Relaxed crystal structures

PdTe5 (P2/m), relaxed in r2SCAN+rVV10:
{"group": "P2/m", "cell": {"a": 5.156, "b": 4.139, "c": 8.028, "beta": 91}, "sites": [["Pd", "1a", 0, 0, 0], ["Te", "1f", 0, 0.5, 0.5], ["Te", "2m", 0.2798, 0, 0.2891], ["Te", "2n", 0.2982, 0.5, 0.8766]]}

Au3TiTe4 (P2/m), relaxed in r2SCAN+rVV10:
{"group": "P2/m", "cell": {"a": 8.198, "b": 4.117, "c": 6.472, "beta": 106.05}, "sites": [["Ti", "1a", 0, 0, 0], ["Au", "1e", 0.5, 0.5, 0], ["Au", "1c", 0, 0, 0.5], ["Au", "1h", 0.5, 0.5, 0.5], ["Te", "2m", 0.2784, 0, 0.357], ["Te", "2n", 0.8302, 0.5, 0.1552]]}

ScTe (Fm-3m), relaxed in r2SCAN+rVV10:
{"group": "Fm-3m", "cell": {"a": 5.866}, "sites": [["Sc", "4a", 0, 0, 0], ["Te", "4b", 0.5, 0.5, 0.5]]}
